Relaxed structures from a DFT study of Cl on O's site in amorphous InGaZnO4 of low density (4.75 g/cm³)

They can include metastable forms and reference structures, such as a clean host or a free molecule. Learned potentials proposed many of the starting structures, and made any amorphous part.

A periodic cell (1 Cl, 24 Ga, 24 In, 95 O and 24 Zn atoms, charge +1), relaxed in r2SCAN:
168
Lattice="13.6523 0 0 0 13.6523 0 0 0 13.6523" pbc="T T T"
O 0.506 0.562 0.013
In 5.656 2.584 -0.001
Zn 7.855 5.063 0.146
O 6.024 0.593 0.3
In 12.939 12.575 0.269
O 13.133 10.502 0.419
In 11.046 9.985 0.544
O 9.748 5.166 0.55
O 11.37 7.892 0.666
In 1.992 1.853 0.791
O 1.817 6.202 0.782
O 8.823 9.61 0.866
O 7.554 6.933 1.094
O 6.681 3.942 1.185
Ga 0.392 5.097 1.182
In 5.405 7.664 1.188
Zn 9.454 13.131 1.208
Ga 7.375 10.701 1.298
O 11.119 12.195 1.331
O 4.041 2.187 1.497
O 3.532 8.61 1.488
Zn 4.965 0.206 1.828
O 1.016 3.454 1.766
Ga 2.081 7.576 1.976
O 3.772 12.418 2.048
O 0.522 8.445 2.196
O 6.063 9.759 2.217
Ga 0.117 10.284 2.176
Ga 9.82 5.033 2.349
O 8.15 11.976 2.266
In 4.019 10.392 2.445
O 13.651 12.28 2.397
In 12.238 7.634 2.588
O 9.179 0.702 2.69
O 13.27 5.782 2.707
Zn 8.289 7.168 2.811
O 1.863 1.263 2.854
Ga 6.463 4.307 2.937
O 1.897 10.647 2.914
In 1.926 12.872 2.927
O 12.268 1.103 3.122
Zn 10.537 1.857 3.098
O 10.693 3.709 3.138
O 10.332 6.676 3.092
O 12.146 9.809 3.134
Zn 11.925 12.818 3.194
O 6.231 0.387 3.307
In 3.312 3.07 3.336
O 5.612 7.297 3.267
O 8.071 5.211 3.367
O 4.709 4.707 3.458
O 2.47 6.597 3.53
Ga 7.898 13.302 3.478
In 0.16 2.369 3.58
Zn 6.61 8.973 3.896
Ga 4.223 6.431 4.114
O 6.887 3.135 4.35
In 0.809 5.569 4.446
O 8.356 8.142 4.397
Ga 5.952 1.591 4.605
O 1.857 3.68 4.642
O 3.857 9.934 4.61
O 4.131 1.855 4.798
Ga 2.17 10.608 4.771
Zn 11.27 4.219 4.895
O 13.093 3.91 4.965
O 12.246 7.534 5.019
Zn 12.499 9.642 5.005
O 2.324 12.477 4.981
In 10.185 7.224 5.156
O 11.413 12.574 5.164
O 8.152 12.844 5.216
In 7.889 4.645 5.516
O 0.428 1.202 5.62
O 0.773 9.901 5.587
O 6.365 9.485 5.722
O 4.089 7.179 5.794
Cl 10.701 2.125 5.938
O 9.95 5.175 5.902
Ga 4.625 8.992 6.039
Ga 9.751 12.302 5.95
O 5.937 0.922 6.325
Zn 0.699 3.152 6.301
Zn 7.49 7.889 6.263
Ga 1.643 13.554 6.283
O 0.904 6.191 6.414
In 12.408 0.238 6.502
O 6.878 6.087 6.602
Ga 4.238 1.688 6.652
O 9.387 7.949 6.884
O 12.173 9.543 6.939
O 9.488 10.789 6.933
In 13.021 7.489 7.068
In 7.523 0.057 7.237
O 8.151 3.475 7.222
O 0.393 12.562 7.221
Zn 7.633 10.241 7.285
O 9.575 13.608 7.3
O 2.794 0.856 7.378
O 4.94 3.168 7.432
In 2.572 7.286 7.38
Zn 9.957 3.964 7.624
In 0.468 10.383 7.614
O 3.837 9.043 7.683
O 6.846 11.904 7.947
O 0.952 8.406 8.085
O 0.611 3.028 8.186
Ga 6.65 3.054 8.168
O 6.928 8.634 8.208
In 11.015 10.551 8.405
O 12.2 0.769 8.548
O 11.58 6.733 8.451
Ga 9.912 7.569 8.541
O 2.846 5.684 8.625
In 6.752 6.501 8.666
Zn 4.155 4.358 8.751
O 7.157 1.449 8.898
Zn 10.283 0.363 8.971
Zn 1.847 1.595 8.995
O 11.216 3.868 8.988
Zn 1.325 4.651 9.044
Zn 5.138 8.987 9.173
Zn 12.647 2.557 9.324
O 6.157 4.467 9.331
O 13.02 10.858 9.258
O 8.774 6.354 9.372
O 10.128 9.075 9.577
O 2.933 3.07 9.711
O 10.745 12.195 9.682
Ga 11.739 5.447 9.793
In 12.964 12.797 9.84
In 6.559 11.761 9.917
O 5.381 7.205 10.038
O 0.98 0.352 10.23
O 13.508 5.244 10.229
O 5.115 10.416 10.471
O 9.777 0.889 10.698
In 7.836 1.377 10.888
O 7.904 10.642 11.07
Zn 6.297 4.24 11.239
Ga 9.034 6.314 11.196
Ga 9.427 9.673 11.174
O 6.597 13.367 11.205
O 13.349 2.651 11.257
O 10.791 5.826 11.363
Ga 3.041 3.185 11.509
In 10.299 12.71 11.712
Zn 5.724 7.002 11.848
Ga 0.572 1.11 11.874
Ga 0.09 4.379 11.853
O 12.397 13.164 11.913
O 7.472 5.708 11.968
O 9.102 8.006 12.018
O 1.924 4.551 12.111
Zn 6.122 10.115 12.054
O 7.215 2.811 12.155
O 4.635 3.727 12.206
O 10.525 10.657 12.269
O 2.348 1.756 12.395
O 6.375 8.52 13.04
Ga 6.95 13.017 12.986
Zn 3.086 5.67 13.118
O 8.786 13.271 13.079
Zn 11.263 6.188 13.325
O 12.926 5.056 13.358
O 4.768 6.354 13.364
O 6.387 11.373 13.55
Ga 8.151 8.205 13.561

A periodic cell (1 Cl, 24 Ga, 24 In, 95 O and 24 Zn atoms, charge +1), relaxed in HSE06:
168
Lattice="13.6523 0 0 0 13.6523 0 0 0 13.6523" pbc="T T T"
In 5.66 2.586 0
Zn 7.856 5.072 0.153
O 5.995 0.597 0.285
In 12.945 12.575 0.264
O 13.131 10.508 0.413
In 11.053 9.984 0.507
O 9.748 5.175 0.563
O 11.376 7.909 0.675
In 1.984 1.857 0.809
O 1.787 6.2 0.793
O 8.811 9.617 0.857
O 7.541 6.944 1.086
O 6.682 3.935 1.188
Ga 0.366 5.094 1.192
In 5.39 7.676 1.177
Zn 9.456 13.102 1.212
Ga 7.363 10.702 1.294
O 11.133 12.185 1.321
O 4.029 2.202 1.506
O 3.52 8.614 1.491
O 0.951 3.432 1.742
Zn 4.975 0.194 1.838
Ga 2.069 7.577 1.974
O 3.772 12.407 2.056
O 0.516 8.45 2.185
O 6.048 9.771 2.215
Ga 0.113 10.286 2.169
O 8.136 11.969 2.268
Ga 9.824 5.037 2.357
O 0.011 12.286 2.381
In 4.006 10.387 2.451
In 12.236 7.653 2.594
O 9.203 0.672 2.702
O 13.269 5.801 2.72
O 1.864 1.254 2.85
Zn 8.291 7.158 2.802
Ga 6.472 4.304 2.938
O 1.888 10.647 2.92
In 1.931 12.867 2.918
O 12.284 1.109 3.127
Zn 10.551 1.853 3.066
O 10.68 3.703 3.136
O 10.339 6.677 3.094
O 5.596 7.304 3.242
O 12.169 9.812 3.151
Zn 11.944 12.824 3.197
O 6.257 0.398 3.305
In 3.345 3.061 3.35
O 8.075 5.207 3.367
O 4.722 4.705 3.465
O 2.472 6.585 3.513
Ga 7.912 13.288 3.487
In 0.175 2.367 3.574
Zn 6.603 8.975 3.89
Ga 4.222 6.433 4.099
O 6.893 3.144 4.359
In 0.827 5.555 4.434
O 8.345 8.131 4.389
Ga 5.976 1.592 4.607
O 1.859 3.669 4.601
O 3.85 9.943 4.609
O 4.157 1.856 4.803
Ga 2.167 10.619 4.772
Zn 11.279 4.201 4.883
O 13.109 3.903 4.955
O 12.21 7.561 5.041
Zn 12.522 9.643 5.025
O 2.331 12.484 4.963
In 10.168 7.221 5.152
O 11.423 12.591 5.196
O 8.165 12.831 5.222
In 7.895 4.648 5.522
O 0.445 1.189 5.634
O 0.789 9.918 5.615
O 6.352 9.474 5.719
O 4.075 7.184 5.773
O 9.953 5.169 5.881
Cl 10.747 2.124 5.976
Ga 4.614 8.99 6.031
Ga 9.759 12.319 5.976
O 5.952 0.906 6.315
Zn 0.681 3.129 6.3
Zn 7.48 7.886 6.261
Ga 1.668 13.544 6.282
O 0.892 6.23 6.373
In 12.45 0.214 6.528
O 6.886 6.077 6.61
Ga 4.262 1.668 6.653
O 9.382 7.942 6.878
O 12.187 9.554 6.969
O 9.502 10.814 6.97
In 13.013 7.498 7.068
O 8.155 3.48 7.219
O 0.425 12.546 7.208
In 7.513 0.044 7.25
Zn 7.636 10.249 7.297
O 9.551 13.63 7.309
O 2.819 0.84 7.377
O 4.952 3.147 7.433
In 2.559 7.282 7.363
Zn 9.974 3.942 7.607
In 0.476 10.376 7.637
O 3.822 9.027 7.669
O 6.838 11.907 7.968
O 0.949 8.397 8.082
O 0.626 3.018 8.192
Ga 6.659 3.062 8.166
O 6.915 8.633 8.198
O 11.577 6.739 8.449
In 11.033 10.55 8.429
Ga 9.911 7.576 8.534
O 12.222 0.744 8.565
O 2.838 5.665 8.572
Zn 4.156 4.347 8.736
In 6.754 6.51 8.664
O 7.151 1.455 8.892
Zn 10.301 0.342 8.974
Zn 1.872 1.586 9
O 11.22 3.872 8.992
Zn 1.33 4.646 9.063
Zn 5.115 8.978 9.172
Zn 12.654 2.557 9.326
O 6.162 4.471 9.322
O 13.041 10.882 9.267
O 8.764 6.379 9.374
O 10.124 9.079 9.575
O 2.944 3.07 9.726
O 10.757 12.185 9.697
Ga 11.732 5.454 9.792
In 6.523 11.756 9.924
In 12.963 12.793 9.896
O 5.385 7.197 10.031
O 13.497 5.243 10.23
O 0.987 0.347 10.251
O 5.085 10.419 10.469
O 9.749 0.862 10.695
In 7.823 1.365 10.87
O 7.867 10.62 11.044
Zn 6.316 4.223 11.23
Ga 9.024 6.323 11.193
Ga 9.396 9.669 11.161
O 6.596 13.358 11.201
O 13.37 2.656 11.27
O 10.779 5.839 11.354
Ga 3.059 3.216 11.519
In 10.281 12.706 11.717
Zn 5.723 7.008 11.847
Ga 0.627 1.138 11.879
Ga 0.094 4.389 11.853
O 12.358 13.132 11.936
O 7.471 5.701 11.966
O 9.08 8.009 12.017
O 7.212 2.782 12.145
O 1.93 4.588 12.068
Zn 6.091 10.127 12.062
O 4.657 3.722 12.209
O 10.486 10.651 12.26
O 2.36 1.804 12.424
O 6.36 8.529 13.041
Ga 6.941 13.026 12.985
Zn 3.04 5.735 13.102
O 8.776 13.251 13.085
Zn 11.26 6.195 13.322
O 12.926 5.064 13.353
O 4.731 6.393 13.353
O 6.383 11.384 13.548
O 0.542 0.534 13.642
Ga 8.133 8.218 13.558

A periodic cell (1 Cl, 24 Ga, 24 In, 95 O and 24 Zn atoms, charge -1), relaxed in r2SCAN:
168
Lattice="13.6523 0 0 0 13.6523 0 0 0 13.6523" pbc="T T T"
O 0.575 0.54 0.02
In 5.651 2.596 0.05
Zn 7.879 4.996 0.105
O 13.234 10.469 0.244
In 12.999 12.53 0.176
O 6.018 0.608 0.383
O 9.762 5.048 0.568
O 11.352 7.828 0.621
In 11.109 9.959 0.594
In 2.021 1.853 0.838
O 1.904 6.046 0.843
O 8.842 9.593 0.925
O 7.603 6.92 1.052
O 6.655 3.977 1.226
Ga 0.393 5.04 1.208
In 5.462 7.643 1.18
O 11.152 12.198 1.185
Zn 9.473 13.098 1.238
Ga 7.416 10.701 1.366
O 3.573 8.553 1.492
O 4.048 2.188 1.57
O 0.881 3.354 1.777
Zn 5.054 0.169 1.957
Ga 2.14 7.489 1.969
Ga 0.187 10.197 1.996
O 0.578 8.36 2.082
O 3.834 12.383 2.091
O 6.079 9.73 2.237
O 0.051 12.22 2.265
Ga 9.831 4.923 2.373
O 8.209 11.944 2.372
In 12.254 7.594 2.545
In 4.038 10.338 2.481
O 9.126 0.775 2.601
O 13.287 5.747 2.727
Zn 8.384 7.141 2.748
O 12.115 9.732 2.742
O 1.913 10.595 2.844
O 1.893 1.23 2.911
In 1.94 12.825 2.869
Ga 6.492 4.285 2.99
Zn 10.585 1.74 3.131
O 10.357 6.583 3.061
Zn 11.925 12.626 3.057
O 10.718 3.606 3.175
O 12.273 0.928 3.26
O 5.611 7.226 3.257
O 6.305 0.312 3.449
O 8.1 5.191 3.389
In 3.394 2.96 3.477
In 0.144 2.27 3.611
O 4.74 4.642 3.561
O 2.49 6.549 3.55
Ga 8.023 13.314 3.564
Zn 6.622 8.865 3.882
Ga 4.237 6.377 4.146
O 6.948 3.117 4.4
In 0.831 5.507 4.443
O 8.376 8.108 4.354
O 11.182 11.627 4.494
O 3.749 9.866 4.629
O 1.903 3.651 4.7
Ga 2.069 10.577 4.724
Ga 6.097 1.537 4.752
Zn 12.193 9.946 4.827
O 4.246 1.739 4.897
O 12.169 7.733 4.879
O 2.331 12.452 4.928
O 13.105 3.828 4.97
Zn 11.261 4.078 4.956
In 10.185 7.176 5.114
O 8.486 13.096 5.307
O 0.532 10.089 5.436
In 7.886 4.675 5.566
O 0.476 1.19 5.668
O 6.307 9.484 5.665
Ga 9.909 12.007 5.741
O 4.065 7.148 5.811
O 9.98 5.128 5.905
Ga 4.592 8.963 6.042
Cl 10.66 1.998 6.052
Zn 0.745 3.132 6.326
Zn 7.54 7.983 6.289
Ga 1.77 13.562 6.256
O 0.815 6.272 6.353
O 6.142 0.997 6.505
O 6.883 6.159 6.59
In 12.56 0.314 6.786
Ga 4.388 1.66 6.771
In 12.955 7.658 6.919
O 9.41 7.883 6.85
O 12.047 9.616 6.885
O 9.242 10.744 6.894
O 11.053 12.656 7.073
O 8.133 3.561 7.317
Zn 7.4 10.389 7.254
O 0.571 12.643 7.304
O 2.874 0.869 7.401
O 4.938 3.273 7.404
In 2.504 7.32 7.362
In 7.818 0.157 7.505
In 0.326 10.504 7.514
Zn 9.934 4.008 7.699
O 3.825 9.03 7.691
O 0.919 8.544 7.924
O 6.666 12.042 7.931
O 0.576 2.992 8.208
Ga 6.609 3.156 8.244
O 6.869 8.697 8.17
In 10.905 10.749 8.287
O 11.622 6.841 8.437
Ga 9.952 7.682 8.53
O 2.764 5.706 8.591
Zn 4.119 4.423 8.735
In 6.739 6.59 8.662
Zn 10.08 0.213 8.837
O 12.097 0.857 8.772
Zn 1.844 1.572 9
O 11.242 3.969 9.002
Zn 1.294 4.618 9.052
O 6.865 1.65 9.173
Zn 5.114 9.074 9.196
O 12.936 10.954 9.204
O 8.782 6.46 9.349
O 6.086 4.608 9.363
Zn 12.573 2.599 9.454
O 10.124 9.198 9.532
O 2.922 3.088 9.696
Ga 11.766 5.559 9.775
O 10.604 12.193 9.794
In 6.565 11.873 9.921
In 12.877 12.84 9.907
O 5.375 7.3 10.053
O 13.517 5.286 10.245
O 0.979 0.361 10.262
O 5.141 10.492 10.501
O 9.77 0.93 10.691
In 7.855 1.447 10.966
Ga 9.469 9.785 11.147
O 7.912 10.723 11.073
Zn 6.307 4.252 11.248
Ga 9.041 6.4 11.167
O 13.375 2.693 11.317
O 10.792 5.879 11.35
O 6.586 13.422 11.285
Ga 3.056 3.198 11.493
Zn 5.771 7.047 11.841
In 10.258 12.787 11.77
Ga 0.604 1.137 11.896
Ga 0.12 4.426 11.865
O 12.381 13.249 11.935
O 7.501 5.748 11.953
O 9.1 8.091 11.976
O 1.957 4.597 12.056
Zn 6.19 10.168 12.06
O 4.635 3.732 12.233
O 7.245 2.904 12.273
O 10.515 10.704 12.339
O 2.371 1.803 12.429
O 6.401 8.555 13.047
Ga 6.942 13.042 13.044
Zn 3.159 5.617 13.12
O 8.763 13.334 13.14
Zn 11.235 6.14 13.323
O 4.816 6.358 13.345
O 12.948 5.073 13.371
Ga 8.187 8.236 13.546
O 6.431 11.385 13.618

A periodic cell (1 Cl, 24 Ga, 24 In, 95 O and 24 Zn atoms, charge -1), relaxed in HSE06:
168
Lattice="13.6523 0 0 0 13.6523 0 0 0 13.6523" pbc="T T T"
In 5.65 2.598 0.054
Zn 7.878 5.002 0.111
O 13.246 10.479 0.231
In 13.01 12.534 0.173
O 5.984 0.609 0.367
O 9.759 5.061 0.578
O 11.37 7.837 0.624
In 11.13 9.956 0.572
O 1.869 6.051 0.848
In 2.013 1.861 0.855
O 8.825 9.595 0.922
O 7.585 6.931 1.046
O 6.66 3.963 1.231
Ga 0.37 5.035 1.222
In 5.444 7.655 1.171
O 11.17 12.188 1.177
Zn 9.475 13.06 1.231
Ga 7.4 10.698 1.361
O 3.559 8.557 1.501
O 4.029 2.219 1.574
O 0.843 3.341 1.771
Zn 5.076 0.138 1.963
Ga 2.128 7.488 1.973
Ga 0.189 10.199 1.982
O 0.576 8.366 2.09
O 3.833 12.37 2.106
O 6.059 9.743 2.237
O 0.069 12.225 2.246
Ga 9.834 4.931 2.377
O 8.187 11.941 2.366
In 4.021 10.331 2.493
O 9.158 0.745 2.593
In 12.253 7.611 2.551
O 13.289 5.766 2.741
Zn 8.381 7.131 2.741
O 12.123 9.738 2.722
O 1.89 1.22 2.907
O 1.903 10.597 2.853
In 1.944 12.822 2.867
Ga 6.502 4.279 2.993
Zn 10.611 1.742 3.069
O 10.36 6.587 3.062
Zn 11.94 12.614 3.053
O 10.713 3.604 3.161
O 5.595 7.237 3.235
O 12.291 0.929 3.254
O 6.336 0.333 3.441
O 8.105 5.186 3.389
In 3.419 2.962 3.485
O 2.496 6.525 3.532
In 0.158 2.258 3.613
O 4.757 4.643 3.571
Ga 8.044 13.308 3.56
Zn 6.614 8.871 3.877
Ga 4.239 6.379 4.134
O 8.36 8.095 4.349
O 6.958 3.127 4.412
In 0.847 5.49 4.435
O 11.185 11.616 4.491
O 3.736 9.879 4.633
O 1.905 3.636 4.674
Ga 2.057 10.588 4.728
Ga 6.119 1.541 4.755
Zn 12.199 9.951 4.842
O 4.272 1.747 4.896
Zn 11.267 4.056 4.939
O 12.129 7.776 4.89
O 2.325 12.458 4.92
O 13.118 3.815 4.958
In 10.167 7.177 5.109
O 8.508 13.084 5.296
O 0.538 10.1 5.467
In 7.895 4.676 5.575
O 0.476 1.17 5.692
O 6.293 9.475 5.662
Ga 9.928 12.005 5.749
O 4.048 7.158 5.79
O 9.985 5.123 5.88
Ga 4.58 8.965 6.037
Cl 10.699 2.005 6.095
Zn 0.731 3.109 6.325
O 0.8 6.313 6.308
Zn 7.525 7.973 6.287
Ga 1.782 13.551 6.265
O 6.155 0.975 6.495
O 6.886 6.144 6.6
In 12.591 0.29 6.833
Ga 4.412 1.641 6.769
O 9.4 7.869 6.845
In 12.947 7.673 6.916
O 12.057 9.623 6.922
O 9.252 10.755 6.91
O 11.09 12.639 7.066
O 8.139 3.566 7.317
In 2.489 7.319 7.346
Zn 7.404 10.393 7.254
O 0.601 12.625 7.312
O 2.895 0.857 7.397
O 4.951 3.251 7.407
In 7.825 0.143 7.506
In 0.328 10.495 7.544
Zn 9.959 3.973 7.675
O 3.805 9.018 7.678
O 0.913 8.534 7.926
O 6.667 12.041 7.947
O 0.594 2.989 8.213
Ga 6.62 3.166 8.246
O 6.849 8.695 8.156
In 10.913 10.762 8.304
O 11.616 6.846 8.432
O 2.758 5.689 8.536
Ga 9.95 7.694 8.524
Zn 4.121 4.413 8.718
In 6.742 6.601 8.664
O 12.117 0.844 8.8
Zn 10.079 0.216 8.86
Zn 1.869 1.569 9.006
O 11.246 3.974 9.007
Zn 1.298 4.619 9.072
O 6.859 1.67 9.184
Zn 5.088 9.066 9.194
O 12.947 10.981 9.219
O 6.089 4.616 9.355
O 8.771 6.492 9.355
Zn 12.582 2.604 9.459
O 10.121 9.206 9.531
O 2.932 3.094 9.713
Ga 11.759 5.567 9.772
O 10.604 12.193 9.805
In 6.542 11.864 9.925
O 5.38 7.296 10.048
In 12.878 12.843 9.954
O 13.507 5.289 10.248
O 0.989 0.362 10.281
O 5.116 10.496 10.496
O 9.754 0.918 10.717
In 7.845 1.436 10.957
Ga 9.447 9.779 11.142
O 7.883 10.7 11.054
Zn 6.322 4.232 11.239
Ga 9.031 6.408 11.165
O 13.396 2.7 11.328
O 10.781 5.892 11.341
O 6.588 13.41 11.279
Ga 3.074 3.229 11.505
Zn 5.768 7.051 11.841
In 10.246 12.776 11.774
Ga 0.656 1.167 11.9
Ga 0.123 4.438 11.865
O 1.962 4.633 12.02
O 7.5 5.74 11.951
O 9.08 8.091 11.979
O 12.346 13.218 11.956
Zn 6.161 10.178 12.064
O 4.656 3.727 12.236
O 7.24 2.875 12.269
O 10.485 10.692 12.342
O 2.381 1.851 12.457
O 6.385 8.563 13.049
Ga 6.93 13.047 13.04
Zn 3.11 5.683 13.108
O 8.752 13.302 13.141
Zn 11.237 6.146 13.319
O 4.778 6.393 13.337
O 12.949 5.07 13.372
Ga 8.167 8.247 13.545
O 6.42 11.393 13.617
O 0.605 0.526 13.651

A periodic cell (24 Ga, 24 In, 96 O and 24 Zn atoms), relaxed in r2SCAN:
168
Lattice="13.6523 0 0 0 13.6523 0 0 0 13.6523" pbc="T T T"
In 12.979 12.493 0.114
O 6.042 0.566 0.225
Zn 7.867 5.129 0.188
O 13.173 10.456 0.417
O 9.76 5.164 0.601
In 11.064 9.981 0.574
O 11.381 7.912 0.712
In 1.945 1.834 0.809
O 1.864 6.101 0.918
O 8.806 9.652 0.863
O 7.544 6.993 1.092
Zn 9.507 13.099 1.121
O 6.709 3.938 1.176
Ga 0.347 5.069 1.218
In 5.387 7.711 1.188
Ga 7.349 10.746 1.281
O 11.183 12.207 1.281
O 4.056 2.173 1.427
O 3.506 8.644 1.507
O 0.685 3.305 1.583
Zn 4.956 0.177 1.746
Ga 2.087 7.565 2.021
O 3.769 12.422 2.147
O 0.535 8.457 2.18
O 6.046 9.821 2.233
Ga 0.134 10.304 2.191
O 8.176 12.016 2.229
O 0.029 12.322 2.316
Ga 9.857 5.025 2.401
O 9.194 0.775 2.516
In 3.981 10.387 2.549
In 12.268 7.643 2.622
O 13.287 5.792 2.75
Zn 8.361 7.207 2.778
O 1.878 1.272 2.855
Ga 6.532 4.319 2.933
Zn 10.606 1.836 2.964
O 1.857 10.667 3.021
In 1.911 12.893 3.017
O 10.352 6.693 3.086
Zn 12.001 12.839 3.147
O 6.234 0.491 3.211
O 10.69 3.669 3.192
O 12.172 9.838 3.154
In 3.461 3.089 3.253
O 5.588 7.36 3.265
Ga 7.901 13.417 3.345
O 8.107 5.244 3.361
O 12.278 1.153 3.486
O 4.794 4.758 3.455
In 0.253 2.469 3.627
O 2.495 6.707 3.621
Zn 6.647 8.964 3.863
Ga 4.25 6.457 4.146
O 1.867 3.783 4.211
O 6.947 3.137 4.34
O 8.375 8.145 4.4
In 0.851 5.597 4.495
Ga 5.983 1.607 4.601
O 3.787 9.993 4.706
O 4.171 1.914 4.79
Ga 2.086 10.648 4.896
Zn 11.25 3.998 4.998
O 13.153 3.981 5.022
O 12.26 7.549 5.021
Zn 12.481 9.634 5.042
O 11.361 12.608 5.035
O 2.113 12.518 5.095
O 8.146 13.008 5.108
In 10.212 7.158 5.167
In 7.948 4.639 5.536
O 6.329 9.496 5.67
O 0.702 9.91 5.708
O 4.125 7.172 5.845
Ga 9.702 12.285 5.756
O 0.236 1.126 5.888
O 9.968 5.15 5.863
Ga 4.604 8.99 6.056
In 11.858 0.639 6.277
O 5.946 0.902 6.303
Zn 7.533 7.893 6.256
O 11.345 2.623 6.44
O 0.932 6.296 6.434
Ga 1.486 13.534 6.505
Ga 4.245 1.689 6.639
O 6.92 6.078 6.611
Zn 13.457 3.038 6.659
O 9.391 10.779 6.696
O 9.43 7.93 6.891
O 12.076 9.508 6.978
O 9.772 0.07 7.063
O 8.211 3.334 7.139
In 12.992 7.49 7.099
Zn 7.5 10.316 7.095
In 7.623 0.158 7.191
O 2.772 0.942 7.365
In 2.552 7.337 7.446
O 4.984 3.141 7.458
Zn 10.079 3.587 7.593
O 3.836 9.05 7.713
In 0.325 10.345 7.766
O 0.823 12.387 7.771
O 6.996 11.994 7.896
O 6.943 8.673 8.128
Ga 6.711 3.064 8.162
O 0.881 8.409 8.22
In 10.731 10.543 8.314
O 0.462 3.038 8.405
O 11.582 6.613 8.439
O 12.149 0.658 8.536
Ga 9.935 7.471 8.537
O 2.837 5.69 8.632
Zn 4.177 4.381 8.718
In 6.747 6.548 8.659
Zn 10.275 0.123 8.923
O 7.305 1.476 8.882
Zn 1.899 1.714 8.955
Zn 1.311 4.673 9.1
O 11.108 3.768 9.176
Zn 5.203 9.094 9.156
O 12.574 11.031 9.207
O 6.201 4.489 9.303
O 8.736 6.362 9.41
Zn 12.494 2.431 9.512
O 10.164 8.974 9.577
O 9.707 11.952 9.613
In 13.298 12.878 9.614
O 2.956 3.154 9.733
Ga 11.715 5.366 9.829
In 7.199 11.636 9.877
O 5.404 7.284 10.035
O 1.128 0.478 10.25
O 13.491 5.273 10.28
O 5.399 10.584 10.315
O 9.976 0.883 10.636
In 8.023 1.352 10.872
O 6.845 13.293 11.103
Zn 6.355 4.215 11.206
Ga 9.027 6.282 11.223
Ga 9.576 9.559 11.215
O 7.975 10.373 11.303
O 13.3 2.663 11.384
O 10.778 5.797 11.391
Ga 3.074 3.242 11.533
In 10.359 12.616 11.589
O 12.456 13.032 11.721
Zn 5.707 7.01 11.844
Ga 0.64 1.169 11.877
Ga 0.081 4.411 11.898
O 7.451 5.705 11.993
Zn 6.077 10.157 12.012
O 7.263 2.765 12.094
O 1.929 4.593 12.116
O 9.2 7.926 12.116
O 4.694 3.743 12.194
O 10.674 10.601 12.252
O 2.378 1.821 12.431
Ga 7.009 13.007 12.908
O 6.325 8.558 13.037
O 8.865 13.23 12.997
Zn 3.068 5.69 13.161
Zn 11.234 6.232 13.341
O 12.93 5.174 13.362
O 4.741 6.396 13.368
Ga 8.108 8.274 13.531
O 6.37 11.41 13.53
O 0.54 0.482 13.597
In 5.717 2.572 13.613
